Relaxed point defects in WMo3BC3 (P-6m2)

Each is one defect in a periodic cell, named by the atoms that it adds and removes. Nearby atoms may have rearranged, and its site needn't be the most stable one. Unless it was free, the lattice is the bulk crystal's, which may come from another functional.

Cu in place of one W atom (B9C27CuMo27W8), relaxed in r2SCAN:
72
Lattice="8.7967 5.0788 0 -8.7967 5.0788 0 2.9322 5.0788 8.5409" pbc="T T T"
Cu 0.005 0.003 0.002
Mo -4.423 2.558 0.001
Mo -1.422 2.558 0.003
Mo 1.429 2.558 -0.001
Mo 4.43 2.558 0.001
Mo -5.867 5.038 0.004
Mo 0.004 5.048 0.001
Mo 5.874 5.038 -0.001
W -2.929 5.081 0.001
W 2.936 5.08 0.002
Mo -1.497 7.647 0.003
Mo 1.504 7.647 0
C -1.48 4.233 1.418
C 1.491 4.235 1.425
C -4.388 4.25 1.418
C 4.391 4.252 1.425
B -5.849 6.778 1.414
C -2.919 6.759 1.418
B 0.002 6.762 1.414
C 2.926 6.756 1.425
B 5.858 6.782 1.414
C 0.007 1.787 1.468
C -1.544 9.27 1.469
C 1.548 9.264 1.468
Mo 1.461 2.546 2.843
W -2.929 5.081 2.847
Mo 0.009 5.05 2.847
Mo 5.868 5.071 2.843
Mo -4.371 7.64 2.847
Mo -1.473 7.629 2.846
Mo 1.478 7.625 2.843
Mo 4.373 7.63 2.847
Mo 7.347 7.625 2.846
Mo 2.933 10.147 2.846
W 0.004 10.159 2.799
W 2.936 5.081 2.859
C -1.474 4.24 4.271
C 1.493 4.245 4.289
C 4.381 4.249 4.289
C 2.933 6.748 4.288
B -5.855 6.77 4.272
C -2.929 6.761 4.272
B -0.004 6.77 4.272
B 5.868 6.781 4.271
C -1.442 9.328 4.255
C 1.446 9.323 4.255
C 4.413 9.319 4.271
C 0.006 11.826 4.254
Mo 0.005 5.067 5.698
W 2.936 5.081 5.746
Mo -4.384 7.629 5.698
Mo -1.486 7.64 5.696
Mo 1.478 7.625 5.7
Mo 4.389 7.624 5.698
Mo 7.363 7.631 5.696
Mo -2.929 10.15 5.701
Mo 2.93 10.129 5.697
W 0.003 10.159 5.685
W 5.868 10.159 5.697
Mo 1.461 12.703 5.7
B -0.008 6.778 7.129
B 5.877 6.782 7.129
C 2.932 6.866 7.075
C -4.313 9.27 7.075
C -1.452 9.331 7.118
C 1.449 9.313 7.118
C 4.419 9.311 7.125
C 7.327 9.329 7.125
C 10.188 9.263 7.074
C 0.014 11.834 7.118
B 2.939 11.84 7.129
C 5.858 11.838 7.125

Cu in place of one Mo atom (B9C27CuMo26W9), relaxed in r2SCAN:
72
Lattice="8.7967 5.0788 0 -8.7967 5.0788 0 2.9322 5.0788 8.5409" pbc="T T T"
Mo -1.415 2.531 0
Cu 1.513 2.512 0
Mo -5.849 5.04 0
Mo 0.033 5.039 0
W -2.929 5.077 0
W 2.92 5.091 0
Mo 5.877 5.061 0.001
W 8.78 5.083 0
Mo -4.357 7.624 0
Mo 4.384 7.625 0.002
C -4.394 4.238 1.425
C -1.483 4.243 1.424
C 4.394 4.252 1.416
B -5.836 6.755 1.384
C -2.937 6.762 1.422
B -0.002 6.758 1.417
C 2.939 6.754 1.422
B 5.874 6.781 1.422
C -1.448 9.318 1.42
C 1.444 9.307 1.414
C -0.092 1.634 1.456
C 1.478 4.343 1.457
Mo 1.451 2.548 2.807
W -2.937 5.077 2.847
Mo -0.003 5.054 2.847
W 2.939 5.077 2.844
Mo -4.384 7.645 2.837
Mo -1.485 7.628 2.846
Mo 2.913 10.131 2.838
W 0.001 10.158 2.844
Mo 5.868 5.062 2.854
Mo 1.49 7.626 2.85
Mo 4.38 7.63 2.857
Mo 7.346 7.635 2.852
B -5.877 6.78 4.247
C 1.478 4.231 4.253
C 4.396 4.234 4.27
C -2.935 6.757 4.266
B 0.003 6.77 4.27
C 2.939 6.762 4.288
B 5.851 6.779 4.294
C -1.454 9.321 4.275
C 1.457 9.318 4.259
C 4.406 9.31 4.283
C 7.32 9.316 4.282
C 0.005 11.844 4.257
Mo 0.005 5.054 5.691
W 2.937 5.073 5.697
Mo -4.382 7.624 5.687
Mo -1.484 7.63 5.695
Mo 1.486 7.633 5.694
Mo 4.383 7.627 5.734
Mo 7.344 7.648 5.703
Mo -2.948 10.132 5.704
Mo 2.926 10.136 5.689
W -0.001 10.162 5.694
W 5.865 10.156 5.696
Mo 1.447 12.707 5.684
C 2.842 6.706 7.084
B 0.011 6.78 7.124
C -4.418 9.305 7.125
C -1.461 9.32 7.119
C 1.449 9.32 7.117
C 7.323 9.332 7.127
C 10.282 9.314 7.119
C 4.404 9.42 7.085
C -0.003 11.843 7.116
B 2.928 11.838 7.119
C 5.868 11.832 7.121
B 5.893 6.755 7.157
Mo 1.453 12.706 8.539
Mo 4.42 12.695 8.54

Cu in place of one B atom (B8C27CuMo27W9), relaxed in r2SCAN:
72
Lattice="8.7967 5.0788 0 -8.7967 5.0788 0 2.9322 5.0788 8.5409" pbc="T T T"
Mo -1.465 2.561 0.001
W -8.784 5.086 0.006
W -2.938 5.086 0.005
W 2.936 5.07 0.005
Mo 5.886 5.073 0.001
Mo 4.386 7.608 0.001
C -0.008 1.698 1.424
C -4.392 4.223 1.424
C 1.461 4.243 1.425
C 4.41 4.243 1.424
C -1.494 4.252 1.425
C 2.936 6.738 1.425
Cu -5.86 6.774 1.425
C -2.917 6.777 1.425
B 0.003 6.774 1.423
B 5.868 6.774 1.426
C -1.432 9.331 1.425
C 1.466 9.301 1.425
W -2.938 5.086 2.844
Mo -0.015 5.073 2.848
W 2.936 5.07 2.844
Mo -1.46 7.639 2.848
Mo 1.485 7.608 2.848
W 0.013 10.165 2.844
Mo 1.355 2.608 2.915
Mo 5.888 5.071 2.853
Mo 4.384 7.608 2.853
Mo 7.332 7.642 2.853
Mo -4.28 7.686 2.916
Mo 2.935 10.027 2.916
B -5.861 6.774 4.216
C -1.487 4.249 4.274
C 1.467 4.258 4.282
C 4.41 4.254 4.286
C 2.935 6.745 4.274
C -2.907 6.764 4.282
B 0.003 6.773 4.278
B 5.868 6.774 4.28
C 8.779 6.77 4.286
C -1.438 9.327 4.274
C 1.45 9.299 4.282
C 4.415 9.296 4.286
Mo 0.003 5.066 5.695
W 2.937 5.08 5.695
Mo -4.375 7.623 5.693
Mo -1.475 7.627 5.695
Mo 1.482 7.627 5.695
Mo 4.382 7.623 5.698
Mo 7.347 7.636 5.698
Mo -2.921 10.14 5.698
Mo 2.928 10.14 5.693
W 0.003 10.161 5.695
W 5.867 10.159 5.695
Mo 1.457 12.715 5.693
B 0.003 6.774 7.112
C 2.914 6.764 7.109
C -4.408 9.296 7.105
C -1.443 9.299 7.108
C 1.445 9.327 7.117
C 4.394 9.333 7.105
C 7.336 9.337 7.108
C 10.291 9.327 7.117
C 0.025 11.849 7.104
C 5.868 11.824 7.117
B 2.936 11.852 7.111
B 5.868 6.774 7.175
Mo 4.287 7.686 8.475
Mo 7.449 7.687 8.475
Mo -2.929 10.027 8.475
Mo 2.916 10.15 8.537
Mo 1.471 12.721 8.537
Mo 4.42 12.686 8.537

Cu in place of one C atom (B9C26CuMo27W9), relaxed in r2SCAN:
72
Lattice="8.7967 5.0788 0 -8.7967 5.0788 0 2.9322 5.0788 8.5409" pbc="T T T"
Mo -4.399 2.567 0.002
Mo 1.434 2.557 0.005
Mo 4.397 2.565 0.003
Mo 5.877 5.044 0.001
Mo -5.887 5.065 0
W 2.953 5.093 0.005
Mo -1.491 7.605 0.007
Mo 1.5 7.628 0.001
W 0.002 10.133 0.001
C -0.021 1.656 1.421
Cu -1.48 4.24 1.423
C 4.391 4.246 1.425
C -4.398 4.275 1.423
C 1.487 4.269 1.426
C -2.969 6.75 1.424
B 0.016 6.728 1.424
B -5.878 6.78 1.423
C 2.951 6.765 1.424
B 5.91 6.78 1.423
C -1.451 9.298 1.423
C 1.451 9.31 1.422
Mo 1.435 2.558 2.842
Mo 5.872 5.044 2.846
W 2.954 5.089 2.846
Mo -4.398 7.645 2.847
Mo -1.49 7.605 2.845
Mo 1.503 7.625 2.846
Mo 4.398 7.646 2.84
W -0.001 10.132 2.842
Mo 2.909 10.146 2.844
W -3.04 5.141 2.941
Mo 0.09 5.093 2.947
Mo 7.362 7.534 2.945
C -1.485 4.244 4.262
C 1.511 4.24 4.289
C 4.391 4.242 4.276
B -5.878 6.781 4.27
C -2.95 6.781 4.29
B 0.015 6.789 4.294
C 2.949 6.764 4.265
B 5.851 6.753 4.288
C -1.456 9.302 4.263
C 1.452 9.314 4.27
C 4.386 9.328 4.291
C 0.009 11.808 4.287
Mo 0.001 5.041 5.71
W 2.946 5.071 5.694
Mo -4.38 7.642 5.695
Mo -1.49 7.632 5.694
Mo 1.499 7.636 5.678
Mo 4.379 7.634 5.692
Mo 7.344 7.637 5.708
Mo -2.943 10.13 5.692
W -0.002 10.146 5.675
Mo 2.922 10.137 5.68
W 5.873 10.165 5.713
Mo 1.443 12.706 5.696
B -0.008 6.75 7.094
C 2.948 6.729 7.099
B 5.85 6.779 7.118
C -4.41 9.313 7.112
C -1.483 9.322 7.098
C 1.446 9.322 7.126
C 4.44 9.325 7.101
C 7.321 9.322 7.118
C 10.278 9.3 7.122
C 5.877 11.846 7.125
C -0.021 11.853 7.097
B 2.941 11.871 7.1
Mo 1.498 7.533 8.441
W -0.108 10.22 8.447
Mo 3.021 10.172 8.443
